Relaxed structures: Pm-3m KZnF3(100) on Pm-3m CsPbBr3(100)

2 cells of KZnF3(100) on 1 of CsPbBr3(100), with [01-1] along [010]; the film is strained by +3.1% and +3.1% in the plane and −1.9% along its normal. The learned potential PET-MAD placed the film on the substrate, for up to three pairs of terminations. DFT then relaxed up to 6 Å on each side of the interface, with the rest of the substrate held and the rest of the film rigid, and the same atoms of each slab alone.

The interface (12 Br, 4 Cs, 30 F, 10 K, 4 Pb and 10 Zn atoms), relaxed in r2SCAN+rVV10:
70
Lattice="5.8804 0 0 0 5.8804 0 0 0 53.76" pbc="T T F"
Br 2.912 2.928 6.694
Cs 5.874 5.877 7.345
Pb 2.93 2.939 9.59
Br 5.871 2.929 9.788
Br 2.921 5.877 9.784
Cs 0 0 12.663
Br 2.94 2.94 12.663
Br 2.94 0 15.603
Br 0 2.94 15.603
Pb 2.94 2.94 15.603
Cs 0 0 18.544
Br 2.94 2.94 18.544
Br 2.94 0 21.484
Br 0 2.94 21.484
Pb 2.94 2.94 21.484
Cs 5.869 0.005 24.187
Br 2.92 2.948 24.418
Br 2.917 0.009 26.754
Br 5.856 2.949 26.754
Pb 2.915 2.95 27.48
Zn 2.913 0.01 29.267
F 1.514 1.551 29.347
F 4.313 1.551 29.348
Zn 5.854 2.95 29.267
F 4.313 4.35 29.347
F 1.514 4.35 29.347
F 2.913 0.01 31.246
K 5.853 0.011 31.216
F 5.853 2.951 31.246
K 2.912 2.951 31.339
Zn 2.912 0.011 33.221
F 1.44 1.479 33.222
F 4.383 1.48 33.222
Zn 5.852 2.951 33.221
F 1.44 4.422 33.222
F 4.383 4.422 33.222
F 2.912 0.011 35.191
K 5.852 0.011 35.191
K 2.912 2.951 35.191
F 5.852 2.951 35.191
Zn 2.912 0.011 37.171
F 1.442 1.481 37.171
F 4.382 1.481 37.171
Zn 5.852 2.951 37.171
F 1.442 4.421 37.171
F 4.382 4.421 37.171
F 2.912 0.011 39.151
K 5.852 0.011 39.151
K 2.912 2.951 39.151
F 5.852 2.951 39.151
Zn 2.912 0.011 41.13
F 1.442 1.481 41.13
F 4.382 1.481 41.13
Zn 5.852 2.951 41.13
F 1.442 4.421 41.13
F 4.382 4.421 41.13
F 2.912 0.011 43.105
K 5.85 0.009 43.057
K 2.91 2.949 43.057
F 5.853 2.951 43.105
F 1.44 1.484 45.039
F 4.382 1.48 45.038
F 1.442 4.42 45.038
F 4.381 4.424 45.039
Zn 2.909 0.01 45.097
Zn 5.849 2.95 45.097
K 5.854 0.013 46.831
K 2.913 2.953 46.831
F 2.909 0.012 47.045
F 5.849 2.953 47.045

The strained slab of Pm-3m KZnF3(100) alone (30 F, 10 K and 10 Zn atoms), relaxed in r2SCAN+rVV10:
50
Lattice="5.8804 0 0 0 5.8804 0 0 0 32" pbc="T T F"
F 1.527 1.394 7.09
F 4.468 1.581 7.089
F 1.34 4.334 7.09
F 4.281 4.521 7.089
Zn 2.904 0.017 7.164
Zn 5.845 2.957 7.163
F 2.904 0.015 9.121
K 5.845 0.018 9.052
K 2.905 2.958 9.052
F 5.844 2.956 9.12
Zn 2.905 0.015 11.094
F 1.434 1.485 11.081
F 4.374 1.485 11.081
Zn 5.845 2.955 11.094
F 1.435 4.425 11.081
F 4.375 4.425 11.081
F 2.905 0.014 13.061
K 5.846 0.014 13.061
K 2.905 2.954 13.061
F 5.846 2.954 13.061
Zn 2.905 0.014 15.041
F 1.435 1.484 15.041
F 4.375 1.484 15.041
Zn 5.846 2.954 15.041
F 1.435 4.425 15.041
F 4.375 4.425 15.041
F 2.905 0.014 17.02
K 5.846 0.014 17.02
K 2.905 2.954 17.02
F 5.846 2.954 17.02
Zn 2.905 0.014 19
F 1.435 1.484 19
F 4.375 1.484 19
Zn 5.846 2.954 19
F 1.435 4.425 19
F 4.375 4.425 19
K 5.844 0.012 20.927
K 2.904 2.952 20.927
F 2.906 0.015 20.975
F 5.846 2.955 20.975
F 1.434 1.487 22.909
F 4.376 1.483 22.908
F 1.435 4.423 22.908
F 4.374 4.428 22.909
Zn 2.903 0.013 22.967
Zn 5.843 2.954 22.967
K 5.847 0.016 24.701
K 2.907 2.956 24.701
F 2.902 0.016 24.915
F 5.843 2.956 24.915

The interface (12 Br, 4 Cs, 30 F, 10 K, 4 Pb and 10 Zn atoms), relaxed in r2SCAN+rVV10:
70
Lattice="5.8804 0 0 0 5.8804 0 0 0 56" pbc="T T F"
Pb 2.93 2.936 7.567
Br 5.873 2.933 7.934
Br 2.932 5.874 7.934
Br 2.932 2.935 10.397
Cs 5.879 5.877 10.416
Br 2.94 0 13.393
Br 0 2.94 13.393
Pb 2.94 2.94 13.393
Cs 0 0 16.333
Br 2.94 2.94 16.333
Br 2.94 0 19.273
Br 0 2.94 19.273
Pb 2.94 2.94 19.273
Cs 0 0 22.214
Br 2.94 2.94 22.214
Br 2.941 0.011 24.913
Br 0.002 3.054 25.093
Pb 2.942 2.928 25.151
Cs 0.007 0.33 27.717
Br 2.945 2.418 28.118
F 1.406 0.226 30.45
F 4.459 0.207 30.443
Zn 2.915 1.766 30.544
F 1.384 3.229 30.78
F 4.439 3.217 30.805
Zn 5.855 4.639 30.759
F 2.914 1.596 32.519
K 2.915 4.698 32.544
K 5.861 1.711 32.569
F 5.868 4.855 32.674
Zn 2.919 1.732 34.539
F 1.456 3.203 34.526
F 4.382 3.204 34.524
F 1.46 0.28 34.616
F 4.378 0.279 34.61
Zn 5.859 4.685 34.6
F 2.919 1.743 36.541
K 5.859 1.743 36.541
K 2.919 4.683 36.541
F 5.859 4.683 36.541
F 1.449 0.273 38.52
F 4.389 0.273 38.52
Zn 2.919 1.743 38.52
F 1.449 3.213 38.52
F 4.389 3.213 38.52
Zn 5.859 4.683 38.52
F 2.919 1.743 40.5
K 5.859 1.743 40.5
K 2.919 4.683 40.5
F 5.859 4.683 40.5
F 1.449 0.273 42.48
F 4.389 0.273 42.48
Zn 2.919 1.743 42.48
F 1.449 3.213 42.48
F 4.389 3.213 42.48
Zn 5.859 4.683 42.48
K 5.858 1.741 44.406
K 2.917 4.681 44.406
F 2.92 1.743 44.455
F 5.86 4.683 44.455
F 1.449 0.271 46.388
F 4.388 0.275 46.389
Zn 2.916 1.742 46.447
F 1.448 3.216 46.389
F 4.389 3.212 46.388
Zn 5.856 4.682 46.447
K 5.861 1.745 48.181
K 2.921 4.685 48.181
F 2.916 1.744 48.395
F 5.856 4.684 48.395

The interface (12 Br, 4 Cs, 30 F, 10 K, 4 Pb and 10 Zn atoms), relaxed in r2SCAN+rVV10:
70
Lattice="5.8804 0 0 0 5.8804 0 0 0 56" pbc="T T F"
Br 2.912 2.928 7.435
Cs 5.874 5.877 8.085
Pb 2.93 2.939 10.33
Br 5.871 2.929 10.529
Br 2.921 5.877 10.525
Cs 0 0 13.404
Br 2.94 2.94 13.404
Br 2.94 0 16.344
Br 0 2.94 16.344
Pb 2.94 2.94 16.344
Cs 0 0 19.285
Br 2.94 2.94 19.285
Br 2.94 0 22.225
Br 0 2.94 22.225
Pb 2.94 2.94 22.225
Cs 0.021 0.011 25.121
Br 2.965 2.94 25.172
Br 2.969 0.005 27.723
Br 0.028 2.949 27.721
Pb 2.972 2.948 28.08
F 2.986 2.957 30.696
F 0.057 0.006 30.819
K 2.985 0.012 30.976
K 0.052 2.959 30.972
Zn 0.05 0.013 32.723
Zn 2.991 2.953 32.723
F 1.538 1.5 32.771
F 4.445 1.5 32.767
F 1.538 4.406 32.777
F 4.443 4.407 32.773
F 0.051 0.016 34.697
K 2.991 0.015 34.742
F 2.994 2.95 34.718
K 0.053 2.953 34.741
Zn 0.053 0.013 36.68
F 1.523 1.483 36.68
F 4.463 1.483 36.68
Zn 2.993 2.953 36.68
F 1.523 4.423 36.68
F 4.463 4.423 36.68
F 0.053 0.013 38.66
K 2.993 0.013 38.66
K 0.053 2.953 38.66
F 2.993 2.953 38.66
Zn 0.053 0.013 40.639
F 1.523 1.483 40.639
F 4.463 1.483 40.639
Zn 2.993 2.953 40.639
F 1.523 4.423 40.639
F 4.463 4.423 40.639
F 0.053 0.013 42.619
K 2.993 0.013 42.619
K 0.053 2.953 42.619
F 2.993 2.953 42.619
Zn 0.05 0.012 44.588
F 1.522 1.482 44.59
F 4.46 1.486 44.59
Zn 2.99 2.953 44.588
F 1.52 4.427 44.59
F 4.462 4.422 44.59
F 0.052 0.014 46.558
K 2.99 0.013 46.627
K 0.05 2.953 46.627
F 2.993 2.954 46.558
Zn 0.05 0.012 48.518
Zn 2.99 2.952 48.518
F 1.518 1.484 48.567
F 4.463 1.487 48.568
F 1.523 4.427 48.568
F 4.458 4.424 48.567

The strained slab of Pm-3m KZnF3(100) alone (30 F, 10 K and 10 Zn atoms), relaxed in r2SCAN+rVV10:
50
Lattice="5.8804 0 0 0 5.8804 0 0 0 32" pbc="T T F"
F 0.054 0.015 7.1
F 2.994 2.955 7.1
K 2.996 0.014 7.314
K 0.056 2.954 7.314
Zn 0.054 0.012 9.046
Zn 2.994 2.952 9.046
F 1.527 1.483 9.103
F 4.465 1.484 9.103
F 1.525 4.425 9.103
F 4.467 4.423 9.103
F 0.056 0.013 11.037
F 2.996 2.953 11.037
K 2.997 0.014 11.086
K 0.057 2.954 11.086
Zn 0.056 0.013 13.012
F 1.526 1.483 13.012
F 4.467 1.483 13.012
Zn 2.997 2.953 13.012
F 1.526 4.423 13.012
F 4.467 4.423 13.012
F 0.056 0.013 14.992
K 2.997 0.013 14.992
K 0.056 2.953 14.992
F 2.997 2.953 14.992
Zn 0.056 0.013 16.972
F 1.526 1.483 16.972
F 4.467 1.483 16.972
Zn 2.997 2.953 16.972
F 1.526 4.423 16.972
F 4.467 4.423 16.972
F 0.056 0.013 18.951
K 2.997 0.013 18.951
K 0.056 2.953 18.951
F 2.997 2.953 18.951
Zn 0.053 0.012 20.92
F 1.526 1.482 20.922
F 4.464 1.486 20.923
Zn 2.994 2.953 20.92
F 1.524 4.427 20.923
F 4.466 4.422 20.922
F 0.056 0.014 22.891
F 2.996 2.954 22.891
K 2.993 0.013 22.959
K 0.053 2.953 22.959
Zn 0.053 0.012 24.85
F 1.521 1.484 24.899
F 4.467 1.487 24.9
Zn 2.994 2.952 24.85
F 1.526 4.427 24.9
F 4.461 4.424 24.899
